Relaxed structures from a DFT study of a single Cu adatom on bare GaN(10-10)

They can include metastable forms and reference structures, such as a clean host or a free molecule. Learned potentials proposed many of the starting structures, and made any amorphous part.

A clean slab (48 Ga and 48 N atoms), relaxed in r2SCAN+rVV10 with the first 48 atoms held:
96
Lattice="10.8451 0 0 -4.9375 9.0948 0 0 0 24.6" pbc="T T F"
N 8.517 0.959 2
N 0.464 2.475 2
N 3.256 3.991 2
N 6.048 5.507 2
N -2.005 7.022 2
N 0.787 8.538 2
Ga 1.319 0.9 2.248
Ga 4.111 2.416 2.248
Ga 6.903 3.932 2.248
Ga -1.15 5.448 2.248
Ga 1.642 6.963 2.248
Ga 4.434 8.479 2.248
Ga 6.825 0.746 2.797
Ga -1.228 2.262 2.797
Ga 1.564 3.777 2.797
Ga 4.356 5.293 2.797
Ga -3.697 6.809 2.797
Ga -0.904 8.325 2.797
N 3.105 0.939 2.881
N 5.897 2.455 2.881
N -2.155 3.97 2.881
N 0.637 5.486 2.881
N 3.429 7.002 2.881
N -4.624 8.518 2.881
N 7.118 0.207 4.729
N -0.935 1.723 4.729
N 1.857 3.239 4.729
N 4.649 4.754 4.729
N -3.404 6.27 4.729
N -0.612 7.786 4.729
Ga -0.011 0.02 4.779
Ga 2.781 1.536 4.779
Ga 5.573 3.052 4.779
Ga -2.48 4.567 4.779
Ga 0.313 6.083 4.779
Ga 3.105 7.599 4.779
N 1.699 0.199 5.649
Ga 8.215 1.514 5.622
N 4.491 1.715 5.649
Ga 0.162 3.03 5.622
N 7.284 3.231 5.649
Ga 2.955 4.546 5.622
N -0.769 4.747 5.649
Ga 5.747 6.062 5.622
N 2.023 6.263 5.649
Ga -2.306 7.578 5.622
N 4.815 7.778 5.649
Ga 0.486 9.093 5.622
Ga 1.396 0.757 7.508
N 8.518 0.958 7.482
Ga 4.188 2.273 7.508
N 0.465 2.474 7.482
Ga 6.981 3.789 7.508
N 3.257 3.99 7.482
Ga -1.072 5.305 7.508
N 6.049 5.505 7.482
Ga 1.72 6.821 7.508
N -2.004 7.021 7.482
Ga 4.512 8.336 7.508
N 0.788 8.537 7.482
Ga 6.807 0.779 8.351
N 3.091 0.966 8.402
Ga -1.246 2.295 8.351
N 5.883 2.482 8.402
Ga 1.546 3.811 8.351
N -2.17 3.997 8.402
Ga 4.338 5.327 8.351
N 0.622 5.513 8.402
Ga -3.715 6.842 8.351
N 3.414 7.029 8.402
Ga -0.922 8.358 8.351
N -4.639 8.545 8.402
N 7.13 0.183 10.25
N -0.922 1.699 10.25
N 1.87 3.215 10.25
N 4.662 4.731 10.25
N -3.391 6.247 10.25
N -0.599 7.762 10.25
Ga 2.797 1.506 10.334
Ga 5.589 3.022 10.334
Ga -2.464 4.538 10.334
Ga 0.329 6.054 10.334
Ga 3.121 7.569 10.334
Ga -4.932 9.085 10.334
Ga 5.344 0.145 10.882
Ga 8.136 1.661 10.882
Ga 0.083 3.177 10.882
Ga 2.875 4.693 10.882
Ga 5.667 6.209 10.882
Ga -2.386 7.724 10.882
N 1.697 0.204 11.131
N 4.489 1.72 11.131
N 7.281 3.236 11.131
N -0.772 4.752 11.131
N 2.02 6.268 11.131
N 4.812 7.783 11.131

A clean slab (48 Ga and 48 N atoms), relaxed in rev-vdW-DF2 with the first 48 atoms held:
96
Lattice="10.8451 0 0 -4.9375 9.0948 0 0 0 24.6" pbc="T T F"
N 8.517 0.959 2
N 0.464 2.475 2
N 3.256 3.991 2
N 6.048 5.507 2
N -2.005 7.022 2
N 0.787 8.538 2
Ga 1.319 0.9 2.248
Ga 4.111 2.416 2.248
Ga 6.903 3.932 2.248
Ga -1.15 5.448 2.248
Ga 1.642 6.963 2.248
Ga 4.434 8.479 2.248
Ga 6.825 0.746 2.797
Ga -1.228 2.262 2.797
Ga 1.564 3.777 2.797
Ga 4.356 5.293 2.797
Ga -3.697 6.809 2.797
Ga -0.904 8.325 2.797
N 3.105 0.939 2.881
N 5.897 2.455 2.881
N -2.155 3.97 2.881
N 0.637 5.486 2.881
N 3.429 7.002 2.881
N -4.624 8.518 2.881
N 7.118 0.207 4.729
N -0.935 1.723 4.729
N 1.857 3.239 4.729
N 4.649 4.754 4.729
N -3.404 6.27 4.729
N -0.612 7.786 4.729
Ga -0.011 0.02 4.779
Ga 2.781 1.536 4.779
Ga 5.573 3.052 4.779
Ga -2.48 4.567 4.779
Ga 0.313 6.083 4.779
Ga 3.105 7.599 4.779
N 1.699 0.199 5.649
Ga 8.215 1.514 5.622
N 4.491 1.715 5.649
Ga 0.162 3.03 5.622
N 7.284 3.231 5.649
Ga 2.955 4.546 5.622
N -0.769 4.747 5.649
Ga 5.747 6.062 5.622
N 2.023 6.263 5.649
Ga -2.306 7.578 5.622
N 4.815 7.778 5.649
Ga 0.486 9.093 5.622
Ga 1.399 0.753 7.532
N 8.518 0.958 7.499
Ga 4.191 2.269 7.532
N 0.465 2.474 7.499
Ga 6.983 3.784 7.532
N 3.257 3.99 7.499
Ga -1.07 5.3 7.532
N 6.049 5.505 7.499
Ga 1.722 6.816 7.532
N -2.004 7.021 7.499
Ga 4.514 8.332 7.532
N 0.788 8.537 7.499
Ga 6.81 0.774 8.393
N 3.091 0.966 8.45
Ga -1.243 2.289 8.393
N 5.883 2.482 8.45
Ga 1.549 3.805 8.393
N -2.17 3.998 8.45
Ga 4.341 5.321 8.393
N 0.622 5.513 8.45
Ga -3.712 6.837 8.393
N 3.414 7.029 8.45
Ga -0.919 8.353 8.393
N -4.639 8.545 8.45
N 7.132 0.181 10.306
N -0.921 1.696 10.306
N 1.871 3.212 10.306
N 4.663 4.728 10.306
N -3.39 6.244 10.306
N -0.598 7.76 10.306
Ga 2.8 1.5 10.399
Ga 5.593 3.016 10.399
Ga -2.46 4.532 10.399
Ga 0.332 6.048 10.399
Ga 3.124 7.564 10.399
Ga -4.929 9.079 10.399
Ga 5.347 0.139 10.977
Ga 8.14 1.654 10.977
Ga 0.087 3.17 10.977
Ga 2.879 4.686 10.977
Ga 5.671 6.202 10.977
Ga -2.382 7.718 10.977
N 1.695 0.208 11.229
N 4.487 1.723 11.229
N 7.279 3.239 11.229
N -0.774 4.755 11.229
N 2.018 6.271 11.229
N 4.81 7.787 11.229

A clean slab (48 Ga and 48 N atoms), relaxed in PBEsol with the first 48 atoms held:
96
Lattice="10.8451 0 0 -4.9375 9.0948 0 0 0 24.6" pbc="T T F"
N 8.517 0.959 2
N 0.464 2.475 2
N 3.256 3.991 2
N 6.048 5.507 2
N -2.005 7.022 2
N 0.787 8.538 2
Ga 1.319 0.9 2.248
Ga 4.111 2.416 2.248
Ga 6.903 3.932 2.248
Ga -1.15 5.448 2.248
Ga 1.642 6.963 2.248
Ga 4.434 8.479 2.248
Ga 6.825 0.746 2.797
Ga -1.228 2.262 2.797
Ga 1.564 3.777 2.797
Ga 4.356 5.293 2.797
Ga -3.697 6.809 2.797
Ga -0.904 8.325 2.797
N 3.105 0.939 2.881
N 5.897 2.455 2.881
N -2.155 3.97 2.881
N 0.637 5.486 2.881
N 3.429 7.002 2.881
N -4.624 8.518 2.881
N 7.118 0.207 4.729
N -0.935 1.723 4.729
N 1.857 3.239 4.729
N 4.649 4.754 4.729
N -3.404 6.27 4.729
N -0.612 7.786 4.729
Ga -0.011 0.02 4.779
Ga 2.781 1.536 4.779
Ga 5.573 3.052 4.779
Ga -2.48 4.567 4.779
Ga 0.313 6.083 4.779
Ga 3.105 7.599 4.779
N 1.699 0.199 5.649
Ga 8.215 1.514 5.622
N 4.491 1.715 5.649
Ga 0.162 3.03 5.622
N 7.284 3.231 5.649
Ga 2.955 4.546 5.622
N -0.769 4.747 5.649
Ga 5.747 6.062 5.622
N 2.023 6.263 5.649
Ga -2.306 7.578 5.622
N 4.815 7.778 5.649
Ga 0.486 9.093 5.622
Ga 1.397 0.756 7.513
N 8.518 0.958 7.485
Ga 4.189 2.272 7.513
N 0.465 2.473 7.485
Ga 6.981 3.788 7.513
N 3.257 3.989 7.485
Ga -1.072 5.303 7.513
N 6.049 5.505 7.485
Ga 1.72 6.819 7.513
N -2.004 7.021 7.485
Ga 4.513 8.335 7.513
N 0.788 8.537 7.485
Ga 6.808 0.778 8.36
N 3.091 0.966 8.412
Ga -1.245 2.294 8.36
N 5.883 2.482 8.412
Ga 1.547 3.809 8.36
N -2.17 3.998 8.412
Ga 4.339 5.325 8.36
N 0.622 5.513 8.412
Ga -3.714 6.841 8.36
N 3.414 7.029 8.412
Ga -0.922 8.357 8.36
N -4.639 8.545 8.412
N 7.132 0.181 10.261
Ga 2.799 1.504 10.346
N -0.921 1.696 10.261
Ga 5.591 3.02 10.346
N 1.871 3.212 10.261
Ga -2.462 4.535 10.346
N 4.663 4.728 10.261
Ga 0.33 6.051 10.346
N -3.39 6.244 10.261
Ga 3.122 7.567 10.346
N -0.598 7.76 10.261
Ga -4.931 9.083 10.346
Ga 5.342 0.149 10.888
Ga 8.134 1.664 10.888
Ga 0.081 3.18 10.888
Ga 2.873 4.696 10.888
Ga 5.665 6.212 10.888
Ga -2.388 7.728 10.888
N 1.695 0.207 11.155
N 4.487 1.723 11.155
N 7.279 3.239 11.155
N -0.773 4.754 11.155
N 2.019 6.27 11.155
N 4.811 7.786 11.155
